Relaxed structures: ZnLa2P2Te

Films of ZnLa2P2Te with (11-20) faces were cut to different thicknesses. Each has the bulk's composition, and bare surfaces. Indices refer to the conventional cell of the ordered crystal (P-6m2). The in-plane lattice was held at the bulk's, and all atoms relaxed.

The (11-20) surface of ZnLa2P2Te (P-6m2), 4.6 Å film, relaxed in PBE (VASP):
12
Lattice="11.0399 0 0 0 7.9591 0 0 0 15.2978" pbc="T T F"
P 3.32 6.802 6.274
P 7.72 6.802 6.274
Te 0 3.575 6.536
Zn 5.52 6.811 6.474
La 2.208 1.27 7.077
La 8.832 1.27 7.077
La 2.208 5.25 8.22
La 8.832 5.25 8.22
Zn 5.52 2.831 8.824
Te 0 7.554 8.762
P 3.32 2.823 9.024
P 7.72 2.823 9.024

The (11-20) surface of ZnLa2P2Te (P-6m2), 6.9 Å film, relaxed in PBE (VASP):
18
Lattice="11.0399 0 0 0 7.9591 0 0 0 17.5955" pbc="T T F"
Te 0 3.608 6.539
P 3.303 6.747 6.532
P 7.736 6.747 6.532
La 2.213 1.314 6.688
La 8.827 1.314 6.688
Zn 5.52 6.926 6.767
Zn 5.52 2.192 8.798
P 3.372 2.691 8.798
P 7.668 2.691 8.798
La 2.231 5.391 8.798
La 8.809 5.391 8.798
Te 0 7.925 8.798
Zn 5.52 6.926 10.828
La 2.213 1.314 10.908
La 8.827 1.314 10.908
Te 0 3.608 11.057
P 3.303 6.747 11.064
P 7.736 6.747 11.064

The (11-20) surface of ZnLa2P2Te (P-6m2), 9.2 Å film, relaxed in PBE (VASP):
24
Lattice="11.0399 0 0 0 7.9591 0 0 0 19.8933" pbc="T T F"
P 3.31 6.751 6.395
P 7.73 6.751 6.395
Te 0 3.631 6.593
Zn 5.52 6.871 6.638
La 2.214 1.29 6.866
La 8.826 1.29 6.866
La 2.199 5.332 8.534
La 8.841 5.332 8.534
Te 0 7.878 8.777
Zn 5.52 2.578 9.025
P 3.316 2.679 8.989
P 7.724 2.679 8.989
Zn 5.52 6.558 10.869
P 3.316 6.658 10.904
P 7.724 6.658 10.904
Te 0 3.898 11.116
La 2.199 1.352 11.359
La 8.841 1.352 11.359
La 2.214 5.269 13.027
La 8.826 5.269 13.027
Zn 5.52 2.891 13.255
Te 0 7.611 13.3
P 3.31 2.772 13.498
P 7.73 2.772 13.498
